Relaxed structures from a DFT study of Zr on B's site at the intrinsic stacking fault on (111) in BN (F-43m)

They can include metastable forms and reference structures, such as a clean host or a free molecule. Learned potentials proposed many of the starting structures, and made any amorphous part.

A guest at one site (B131N132Zr, charge +1), relaxed in r2SCAN:
264
Lattice="7.6573 -4.4209 0 0 8.8419 0 0 0 22.9619" pbc="T T T"
N 3.83 -2.211 1.542
N 6.382 -2.211 1.542
N 0.001 -0.001 1.542
N 2.553 0 1.543
N 5.106 -0.001 1.542
N 1.277 2.21 1.543
N 3.829 2.21 1.543
N 6.382 2.21 1.542
N 0.001 4.42 1.542
N 2.553 4.421 1.542
N 5.105 4.42 1.542
N 1.277 6.631 1.542
B 5.106 -2.948 2.059
B 1.277 -0.737 2.059
B 3.83 -0.737 2.059
B 6.382 -0.738 2.059
B 0.001 1.473 2.059
B 2.553 1.473 2.059
B 5.105 1.473 2.059
B 1.277 3.684 2.059
B 3.829 3.684 2.059
B 6.381 3.683 2.059
B 0.001 5.894 2.059
B 2.553 5.895 2.059
N 5.106 -2.948 3.62
N 1.277 -0.737 3.621
N 3.829 -0.737 3.621
N 6.383 -0.738 3.62
N 0.001 1.473 3.621
N 2.553 1.473 3.622
N 5.105 1.473 3.621
N 1.278 3.683 3.621
N 3.829 3.683 3.621
N 6.381 3.683 3.62
N 0.001 5.894 3.62
N 2.553 5.895 3.62
B 6.382 -3.685 4.134
B 2.553 -1.473 4.135
B 5.106 -1.474 4.134
B 1.277 0.737 4.136
B 3.829 0.737 4.136
B 6.382 0.736 4.134
B 0.002 2.946 4.135
B 2.553 2.947 4.136
B 5.105 2.946 4.135
B 1.277 5.157 4.134
B 3.829 5.157 4.134
B 0.001 7.368 4.134
N 6.382 -3.684 5.697
N 2.553 -1.472 5.701
N 5.105 -1.474 5.697
N 1.278 0.737 5.703
N 3.829 0.737 5.703
N 6.382 0.737 5.697
N 0.002 2.946 5.701
N 2.553 2.946 5.703
N 5.104 2.946 5.701
N 1.277 5.157 5.697
N 3.83 5.157 5.697
N 0.001 7.368 5.697
B 6.381 -2.21 6.209
B 2.553 0.002 6.216
B 5.107 -0.001 6.211
B 1.279 2.209 6.216
B 3.828 2.209 6.216
B 6.383 2.211 6.209
B 0 4.421 6.209
B 2.553 4.422 6.211
B 5.107 4.421 6.209
B 1.277 6.63 6.209
B 3.829 6.63 6.209
B 0 8.841 6.211
N 6.379 -2.209 7.774
N 2.553 0.001 7.793
N 5.108 -0.002 7.778
N 7.655 0.001 7.774
N 1.279 2.209 7.793
N 3.828 2.209 7.793
N 6.385 2.212 7.774
N 2.553 4.423 7.778
N 5.109 4.422 7.774
N 7.656 4.419 7.778
N 1.277 6.627 7.774
N 3.829 6.627 7.774
B 5.106 -2.948 8.286
B 7.648 -2.946 8.285
B 3.833 -0.747 8.285
B 6.382 -0.737 8.29
B 2.553 1.473 8.309
B 5.116 1.475 8.285
B 1.271 3.692 8.285
B 3.836 3.692 8.285
B 6.382 3.684 8.29
B 0.001 5.894 8.286
B 2.553 5.894 8.29
B 1.273 8.095 8.285
N 7.633 -2.946 9.844
N 3.841 -0.759 9.844
N 5.131 1.474 9.844
N 1.264 3.705 9.844
N 3.843 3.705 9.844
N 1.266 8.082 9.844
N 5.106 -2.948 9.858
N 6.387 -0.74 9.868
N 2.553 1.473 9.945
N 6.377 3.681 9.868
N 0.001 5.894 9.858
N 2.553 5.9 9.868
B 1.191 0.687 10.348
B 3.916 0.687 10.348
B 2.553 3.046 10.348
B 2.553 -1.473 10.378
B 5.122 -1.492 10.384
B 6.405 0.731 10.384
B 0.002 2.946 10.378
B 5.105 2.946 10.378
B 7.642 2.929 10.384
B 1.27 5.18 10.384
B 3.837 5.18 10.384
B 6.359 5.152 10.384
N 0.977 0.563 11.86
N 4.129 0.563 11.86
N 2.553 3.293 11.86
N 2.553 -1.451 11.97
N 5.151 -1.521 11.981
N 6.446 0.721 11.981
N 0.021 2.935 11.97
N 5.086 2.935 11.97
N 7.613 2.9 11.981
N 6.318 5.142 11.981
N 1.259 5.22 11.981
N 3.848 5.22 11.981
B 7.564 -2.981 12.499
B 5.106 -2.948 12.519
B 3.905 -0.802 12.499
B 6.405 -0.751 12.513
B 5.199 1.44 12.499
Zr 2.553 1.473 12.483
B 6.359 3.67 12.513
B 1.259 3.781 12.499
B 3.848 3.781 12.499
B 0.001 5.894 12.519
B 2.553 5.921 12.513
B 1.201 8.04 12.499
N 5.106 -2.948 14.1
N 1.271 -0.735 14.092
N 3.836 -0.735 14.092
N 6.389 -0.742 14.091
N 0 1.467 14.092
N 5.106 1.467 14.092
N 1.282 3.688 14.092
N 3.824 3.688 14.092
N 6.374 3.679 14.091
N 0.001 5.894 14.1
N 2.553 5.903 14.091
N 2.553 1.473 14.412
B 2.553 -1.474 14.623
B 5.116 -1.478 14.632
B 6.39 0.73 14.632
B 0.001 2.947 14.623
B 5.106 2.947 14.623
B 7.648 2.943 14.632
B 1.279 5.168 14.632
B 3.828 5.168 14.632
B 6.373 5.151 14.632
B 1.248 0.72 14.711
B 3.859 0.72 14.711
B 2.553 2.98 14.711
N 2.553 -1.47 16.182
N 5.111 -1.475 16.187
N 1.25 0.721 16.237
N 3.857 0.721 16.237
N 6.386 0.732 16.187
N 0.004 2.945 16.182
N 5.103 2.945 16.182
N 7.653 2.946 16.187
N 2.553 2.979 16.237
N 1.279 5.163 16.187
N 3.828 5.163 16.187
N 6.378 5.153 16.187
B 3.832 -2.208 16.712
B 6.383 -2.214 16.712
B 2.553 -0.009 16.737
B 5.121 -0.009 16.737
B 1.27 2.214 16.737
B 3.837 2.214 16.737
B 6.381 2.207 16.712
B 0.004 4.421 16.712
B 2.553 4.438 16.737
B 5.102 4.421 16.712
B 7.643 4.412 16.737
B 1.275 6.634 16.712
N 3.83 -2.209 18.267
N 6.383 -2.213 18.267
N 2.553 -0.004 18.28
N 5.115 -0.006 18.281
N 1.274 2.212 18.28
N 3.832 2.212 18.28
N 6.38 2.208 18.267
N 0.003 4.42 18.267
N 2.553 4.431 18.282
N 5.103 4.42 18.267
N 7.649 4.415 18.282
N 1.276 6.633 18.267
B 5.106 -2.948 18.792
B 7.655 -2.949 18.8
B 3.833 -0.739 18.8
B 6.386 -0.74 18.798
B 2.553 1.473 18.8
B 5.109 1.471 18.8
B 1.277 3.688 18.8
B 3.83 3.688 18.8
B 6.377 3.681 18.798
B 0.001 5.894 18.792
B 2.553 5.899 18.798
B 1.274 8.103 18.8
N 5.106 -2.948 20.347
N 0.001 5.894 20.347
N 3.831 -0.738 20.351
N 6.385 -0.739 20.35
N 0 1.473 20.351
N 2.553 1.473 20.351
N 5.107 1.473 20.351
N 1.277 3.685 20.351
N 3.83 3.685 20.351
N 6.379 3.682 20.35
N 2.553 5.898 20.35
N 1.276 8.104 20.351
B 2.553 -1.473 20.873
B 5.107 -1.475 20.871
B 1.276 0.736 20.872
B 3.83 0.736 20.872
B 6.383 0.736 20.871
B 0.001 2.947 20.873
B 2.553 2.948 20.872
B 5.105 2.947 20.873
B 1.277 5.159 20.871
B 3.83 5.159 20.871
B 6.381 5.157 20.871
B 0 7.367 20.871
N 6.381 -3.685 22.426
N 2.553 -1.473 22.428
N 5.106 -1.474 22.426
N 1.277 0.736 22.427
N 3.83 0.736 22.427
N 6.383 0.736 22.426
N 0.001 2.947 22.428
N 2.553 2.947 22.427
N 5.105 2.947 22.428
N 1.277 5.158 22.426
N 3.83 5.158 22.426
N 0 7.367 22.426
B 3.83 -2.211 22.946
B 6.382 -2.211 22.946
B 0 -0.001 22.946
B 2.553 0 22.946
B 5.106 -0.001 22.946
B 1.277 2.21 22.946
B 3.829 2.21 22.946
B 6.382 2.21 22.946
B 0.001 4.42 22.946
B 2.553 4.421 22.946
B 5.105 4.42 22.946
B 1.277 6.631 22.946

A guest at one site (B131N132Zr, charge +1), relaxed in r2SCAN:
264
Lattice="7.6573 -4.4209 0 0 8.8419 0 0 0 22.9619" pbc="T T T"
N 3.829 -2.211 1.535
N 6.382 -2.21 1.536
N 0.001 0 1.534
N 2.553 0 1.534
N 5.105 0 1.535
N 1.277 2.21 1.534
N 3.829 2.21 1.536
N 6.382 2.21 1.535
N 0.001 4.421 1.535
N 2.553 4.421 1.535
N 5.106 4.421 1.535
N 1.277 6.631 1.536
B 5.105 -2.947 2.049
B 1.277 -0.737 2.049
B 3.828 -0.736 2.047
B 6.382 -0.737 2.049
B 0.001 1.474 2.049
B 2.553 1.474 2.049
B 5.106 1.474 2.049
B 1.277 3.683 2.047
B 3.829 3.684 2.049
B 6.383 3.685 2.047
B 0 5.894 2.049
B 2.553 5.894 2.049
N 5.105 -2.947 3.613
N 1.277 -0.736 3.613
N 3.827 -0.736 3.609
N 6.381 -0.736 3.613
N 0.001 1.473 3.613
N 2.553 1.473 3.613
N 5.106 1.474 3.613
N 1.277 3.682 3.609
N 3.83 3.685 3.613
N 6.384 3.685 3.609
N 0.001 5.894 3.613
N 2.553 5.894 3.613
B 6.382 -3.684 4.123
B 2.553 -1.474 4.123
B 5.101 -1.471 4.122
B 1.277 0.737 4.125
B 3.829 0.737 4.123
B 6.382 0.737 4.126
B 0.001 2.947 4.123
B 2.553 2.947 4.123
B 5.11 2.95 4.122
B 1.277 5.152 4.122
B 3.829 5.158 4.126
B 0.001 7.368 4.123
N 6.381 -3.682 5.691
N 5.096 -1.468 5.684
N 7.656 -1.474 5.691
N 1.277 0.737 5.698
N 3.83 0.739 5.691
N 6.382 0.737 5.697
N 2.555 2.946 5.691
N 5.115 2.953 5.684
N 1.277 5.146 5.684
N 3.829 5.158 5.697
N 0.002 7.367 5.691
N 2.551 7.367 5.691
B 6.365 -2.201 6.187
B 0 0 6.202
B 2.554 0 6.202
B 5.102 0.004 6.204
B 1.277 2.211 6.202
B 3.846 2.22 6.187
B 6.387 2.212 6.204
B -0.001 4.416 6.204
B 2.554 4.416 6.204
B 5.109 4.425 6.204
B 1.277 6.612 6.187
B 3.824 6.633 6.204
N 6.346 -2.19 7.735
N 3.865 2.231 7.735
N 1.277 6.59 7.735
N 2.555 -0.001 7.786
N 5.099 0.009 7.78
N 7.653 -0.01 7.78
N 1.277 2.213 7.786
N 6.392 2.211 7.78
N 2.558 4.411 7.78
N 5.112 4.43 7.78
N 7.656 4.42 7.786
N 3.819 6.632 7.78
B 7.596 -2.912 8.243
B 2.615 1.509 8.243
B 1.277 8.034 8.243
B 3.828 -0.736 8.299
B 6.363 -0.724 8.289
B 5.126 1.483 8.289
B 7.656 1.451 8.289
B 1.277 3.682 8.299
B 3.848 3.697 8.289
B 6.383 3.685 8.299
B 2.555 5.872 8.289
B 5.085 5.904 8.289
N 7.385 -2.79 9.761
N 2.826 1.631 9.761
N 1.277 7.79 9.761
N 3.815 -0.729 9.876
N 6.339 -0.697 9.877
N 7.645 1.417 9.877
N 5.161 1.49 9.877
N 1.277 3.668 9.876
N 3.872 3.724 9.877
N 6.396 3.692 9.876
N 2.566 5.838 9.877
N 5.05 5.911 9.877
B 5.084 -1.461 10.411
B 7.586 -1.414 10.391
Zr 1.277 0.737 10.449
B 6.382 0.737 10.407
B 3.917 0.769 10.391
B 7.642 2.856 10.391
B 2.625 3.007 10.391
B 5.127 2.96 10.411
B 1.277 5.133 10.411
B 3.829 5.158 10.407
B 6.294 5.19 10.391
B 2.569 7.276 10.391
N 6.384 -3.678 11.994
N 5.099 -1.47 11.991
N 7.654 -1.479 11.994
N 3.827 0.743 11.994
N 6.382 0.737 11.993
N 2.557 2.942 11.994
N 5.112 2.951 11.991
N 1.277 5.151 11.991
N 3.829 5.158 11.993
N 0.007 7.367 11.994
N 2.546 7.367 11.994
N 1.277 0.737 12.346
B 5.097 -2.942 12.533
B 3.83 -0.737 12.53
B 6.373 -0.732 12.533
B 5.114 1.479 12.533
B 1.277 3.685 12.53
B 3.838 3.689 12.533
B 6.381 3.684 12.53
B 0.001 5.885 12.533
B 2.553 5.885 12.533
B 7.624 -2.928 12.628
B 2.587 1.493 12.628
B 1.277 8.066 12.628
N 5.101 -2.945 14.101
N 3.825 -0.734 14.102
N 6.377 -0.734 14.101
N 5.11 1.476 14.101
N 1.277 3.679 14.102
N 3.834 3.687 14.101
N 6.386 3.687 14.102
N 0 5.889 14.101
N 2.554 5.889 14.101
N 7.63 -2.931 14.163
N 2.581 1.49 14.163
N 1.277 8.073 14.163
B 5.103 -1.472 14.632
B 6.382 0.737 14.632
B 5.108 2.949 14.632
B 1.277 5.154 14.632
B 3.829 5.158 14.632
B 7.65 -1.462 14.654
B 1.277 0.737 14.674
B 3.843 0.738 14.654
B 7.652 2.935 14.654
B 2.561 2.959 14.654
B 6.368 5.159 14.654
B 2.559 7.356 14.654
N 2.559 -1.478 16.198
N 5.106 -1.474 16.186
N 1.277 0.737 16.205
N 3.836 0.734 16.198
N 6.382 0.737 16.187
N 5.105 2.947 16.186
N 7.652 2.943 16.198
N 0 2.955 16.198
N 2.554 2.955 16.198
N 1.277 5.158 16.186
N 3.829 5.158 16.187
N 6.375 5.155 16.198
B 3.832 -2.213 16.716
B 6.38 -2.209 16.717
B 2.558 -0.003 16.722
B 5.109 -0.002 16.716
B 1.277 2.216 16.722
B 3.831 2.212 16.717
B 6.379 2.208 16.716
B 0 4.425 16.716
B 2.553 4.425 16.716
B 5.102 4.419 16.716
B 7.653 4.418 16.722
B 1.277 6.629 16.717
N 3.831 -2.212 18.268
N 6.381 -2.21 18.268
N 2.555 -0.001 18.27
N 5.107 -0.001 18.268
N 1.277 2.212 18.27
N 3.83 2.211 18.268
N 6.38 2.209 18.268
N 0.001 4.423 18.268
N 2.553 4.423 18.268
N 5.104 4.42 18.268
N 7.656 4.42 18.27
N 1.277 6.631 18.268
B 5.105 -2.948 18.79
B 1.277 -0.738 18.79
B 3.831 -0.738 18.79
B 6.382 -0.736 18.79
B 0 1.474 18.79
B 2.554 1.474 18.79
B 5.105 1.473 18.79
B 1.277 3.686 18.79
B 3.829 3.684 18.79
B 6.38 3.683 18.79
B 0 5.895 18.79
B 2.554 5.895 18.79
N 5.106 -2.948 20.344
N 1.277 -0.737 20.344
N 3.83 -0.737 20.344
N 6.382 -0.737 20.344
N 0 1.474 20.344
N 2.553 1.474 20.344
N 5.105 1.473 20.344
N 1.277 3.685 20.344
N 3.829 3.684 20.344
N 6.381 3.684 20.344
N 0 5.895 20.344
N 2.553 5.895 20.344
B 6.382 -3.684 20.863
B 2.553 -1.474 20.863
B 5.106 -1.474 20.863
B 1.277 0.737 20.862
B 3.829 0.737 20.863
B 6.382 0.737 20.863
B 0.001 2.948 20.863
B 2.553 2.948 20.863
B 5.105 2.947 20.863
B 1.277 5.158 20.863
B 3.829 5.158 20.863
B 0 7.368 20.863
N 6.382 -3.684 22.42
N 2.553 -1.474 22.42
N 5.106 -1.474 22.42
N 1.277 0.737 22.419
N 3.829 0.737 22.42
N 6.382 0.737 22.42
N 0.001 2.947 22.42
N 2.553 2.947 22.42
N 5.105 2.947 22.42
N 1.277 5.158 22.42
N 3.829 5.158 22.42
N 0.001 7.368 22.42
B 3.829 -2.211 22.936
B 6.382 -2.211 22.937
B 0.001 0 22.936
B 2.553 0 22.936
B 5.106 0 22.936
B 1.277 2.21 22.936
B 3.829 2.21 22.937
B 6.382 2.21 22.936
B 0.001 4.421 22.936
B 2.553 4.421 22.936
B 5.105 4.421 22.936
B 1.277 6.631 22.937

A guest at one site (B131N132Zr, charge +1), relaxed in r2SCAN:
264
Lattice="7.6573 -4.4209 0 0 8.8419 0 0 0 22.9619" pbc="T T T"
N 3.83 -2.211 1.549
N 6.382 -2.211 1.55
N 0 -0.001 1.549
N 2.553 -0.001 1.549
N 5.106 -0.001 1.549
N 1.277 2.21 1.549
N 3.829 2.209 1.55
N 6.381 2.209 1.549
N 0 4.421 1.549
N 2.553 4.421 1.549
N 5.105 4.42 1.549
N 1.277 6.631 1.55
B 5.106 -2.948 2.068
B 1.277 -0.737 2.068
B 3.83 -0.738 2.068
B 6.382 -0.738 2.068
B 0.001 1.473 2.068
B 2.553 1.473 2.068
B 5.105 1.473 2.068
B 1.277 3.684 2.068
B 3.829 3.683 2.068
B 6.381 3.683 2.068
B 0 5.894 2.068
B 2.553 5.894 2.068
N 5.106 -2.948 3.626
N 1.277 -0.737 3.627
N 3.829 -0.738 3.626
N 6.382 -0.738 3.626
N 0.001 1.473 3.627
N 2.553 1.473 3.627
N 5.105 1.473 3.626
N 1.277 3.684 3.626
N 3.829 3.683 3.626
N 6.381 3.683 3.626
N 0 5.894 3.626
N 2.553 5.894 3.626
B 6.382 -3.685 4.143
B 2.553 -1.474 4.143
B 5.106 -1.475 4.143
B 1.277 0.736 4.143
B 3.829 0.736 4.143
B 6.382 0.736 4.142
B 0.001 2.946 4.143
B 2.553 2.946 4.143
B 5.105 2.946 4.143
B 1.277 5.158 4.143
B 3.829 5.157 4.142
B 0.001 7.368 4.143
N 6.382 -3.685 5.705
N 2.553 -1.474 5.705
N 5.106 -1.475 5.704
N 1.277 0.736 5.705
N 3.829 0.736 5.705
N 6.382 0.736 5.703
N 0.001 2.946 5.705
N 2.553 2.946 5.705
N 5.105 2.946 5.704
N 1.277 5.158 5.704
N 3.829 5.157 5.703
N 0.001 7.368 5.705
B 3.829 -2.211 6.217
B 6.383 -2.212 6.219
B 0.001 -0.001 6.219
B 2.553 -0.001 6.219
B 5.106 -0.001 6.217
B 1.277 2.209 6.219
B 3.828 2.209 6.219
B 6.382 2.21 6.217
B 0 4.42 6.217
B 2.553 4.42 6.217
B 5.105 4.42 6.217
B 1.277 6.632 6.219
N 3.829 -2.211 7.781
N 6.383 -2.212 7.785
N 0.001 0 7.786
N 2.552 0 7.786
N 5.105 0 7.781
N 1.277 2.209 7.786
N 3.828 2.209 7.785
N 6.382 2.21 7.781
N 0 4.42 7.781
N 2.553 4.42 7.781
N 5.105 4.42 7.781
N 1.277 6.632 7.785
B 5.104 -2.947 8.293
B 1.277 -0.735 8.298
B 3.831 -0.738 8.293
B 6.381 -0.737 8.293
B 0.002 1.472 8.298
B 2.551 1.472 8.298
B 5.106 1.474 8.293
B 1.277 3.685 8.293
B 3.83 3.684 8.293
B 6.38 3.683 8.293
B 0.001 5.893 8.293
B 2.553 5.893 8.293
N 5.103 -2.947 9.859
N 1.277 -0.736 9.875
N 3.833 -0.739 9.858
N 6.38 -0.736 9.859
N 0.002 1.472 9.875
N 2.551 1.472 9.875
N 5.108 1.474 9.859
N 1.277 3.687 9.858
N 3.831 3.685 9.859
N 6.378 3.681 9.858
N 0 5.891 9.859
N 2.553 5.891 9.859
B 5.106 -1.475 10.378
B 7.656 -1.463 10.372
B 1.277 0.736 10.392
B 3.84 0.732 10.372
B 6.382 0.736 10.375
B 5.105 2.946 10.378
B 7.649 2.939 10.372
B 2.555 2.958 10.372
B 1.277 5.158 10.378
B 3.829 5.157 10.375
B 6.371 5.153 10.372
B 2.562 7.36 10.372
N 7.647 -1.45 11.943
N 3.855 0.733 11.943
N 7.642 2.926 11.943
N 2.563 2.97 11.943
N 6.356 5.154 11.943
N 2.568 7.347 11.943
N 5.102 -1.472 11.968
N 1.277 0.736 12.044
N 6.382 0.736 11.959
N 5.109 2.949 11.968
N 1.277 5.153 11.968
N 3.829 5.157 11.959
B 7.569 -2.897 12.448
B 2.642 1.524 12.448
B 1.277 8.002 12.448
B 3.83 -0.738 12.481
B 6.366 -0.719 12.489
B 5.129 1.477 12.489
B 7.65 1.45 12.489
B 1.277 3.684 12.481
B 3.845 3.701 12.489
B 6.381 3.683 12.481
B 2.561 5.871 12.489
B 5.082 5.898 12.489
N 7.355 -2.773 13.959
N 2.855 1.648 13.959
N 1.277 7.755 13.959
N 3.811 -0.727 14.07
N 6.338 -0.69 14.084
N 7.639 1.411 14.084
N 5.168 1.487 14.084
N 1.277 3.662 14.07
N 3.873 3.731 14.084
N 6.4 3.694 14.07
N 2.572 5.832 14.084
N 5.043 5.908 14.084
B 5.084 -1.462 14.612
B 7.587 -1.407 14.598
Zr 1.277 0.736 14.559
B 6.382 0.736 14.619
B 3.923 0.764 14.598
B 7.635 2.852 14.598
B 2.624 3.014 14.598
B 5.127 2.959 14.612
B 1.277 5.132 14.612
B 3.829 5.157 14.619
B 6.288 5.185 14.598
B 2.576 7.273 14.598
N 6.381 -3.678 16.178
N 5.099 -1.47 16.178
N 7.651 -1.477 16.178
N 3.83 0.743 16.178
N 6.382 0.736 16.187
N 2.559 2.944 16.178
N 5.112 2.951 16.178
N 1.277 5.149 16.178
N 3.829 5.157 16.187
N 0.006 7.364 16.178
N 2.547 7.364 16.178
N 1.277 0.736 16.495
B 6.375 -2.207 16.712
B 5.11 -0.002 16.715
B 3.836 2.214 16.712
B 6.378 2.207 16.715
B -0.001 4.425 16.715
B 2.554 4.425 16.715
B 5.101 4.419 16.715
B 1.277 6.623 16.712
B 3.832 6.628 16.715
B 2.577 -0.014 16.791
B 1.277 2.237 16.791
B 7.634 4.407 16.791
N 3.832 -2.212 18.271
N 6.381 -2.211 18.269
N 2.58 -0.016 18.319
N 5.108 -0.003 18.271
N 1.277 2.241 18.319
N 3.83 2.21 18.269
N 6.379 2.209 18.271
N 0.001 4.423 18.271
N 2.552 4.423 18.271
N 5.103 4.418 18.271
N 7.63 4.404 18.319
N 1.277 6.63 18.269
B 7.65 -2.943 18.82
B 3.843 -0.746 18.821
B 6.383 -0.736 18.798
B 2.561 1.478 18.82
B 5.106 1.471 18.798
B 7.656 1.474 18.798
B 1.277 3.699 18.821
B 3.827 3.685 18.798
B 6.368 3.675 18.821
B 2.555 5.895 18.798
B 5.105 5.892 18.798
B 1.277 8.095 18.82
N 7.655 -2.946 20.363
N 3.838 -0.742 20.366
N 6.383 -0.738 20.353
N 2.556 1.475 20.363
N 5.105 1.472 20.353
N 1.277 3.693 20.366
N 3.828 3.683 20.353
N 6.373 3.679 20.366
N 0 5.895 20.353
N 2.554 5.895 20.353
N 5.106 5.893 20.353
N 1.277 8.101 20.363
B 2.556 -1.477 20.884
B 5.109 -1.477 20.883
B 1.277 0.736 20.884
B 3.833 0.735 20.884
B 6.382 0.736 20.877
B 5.101 2.944 20.883
B 7.655 2.944 20.884
B 0 2.95 20.884
B 2.553 2.95 20.884
B 1.277 5.162 20.883
B 3.829 5.157 20.877
B 6.378 5.155 20.884
N 2.554 -1.475 22.435
N 5.108 -1.476 22.435
N 1.277 0.736 22.434
N 3.83 0.736 22.435
N 6.382 0.736 22.432
N 0 2.948 22.435
N 2.553 2.948 22.435
N 5.103 2.945 22.435
N 1.277 5.16 22.435
N 3.829 5.157 22.432
N 6.38 5.157 22.435
N 0 7.367 22.435
B 3.83 -2.212 22.955
B 6.382 -2.211 22.957
B 2.554 -0.001 22.956
B 5.107 -0.001 22.955
B 1.277 2.211 22.956
B 3.829 2.21 22.957
B 6.38 2.209 22.955
B 0 4.422 22.955
B 2.553 4.422 22.955
B 5.104 4.42 22.955
B 1.277 6.631 22.957
B 0 8.841 22.956
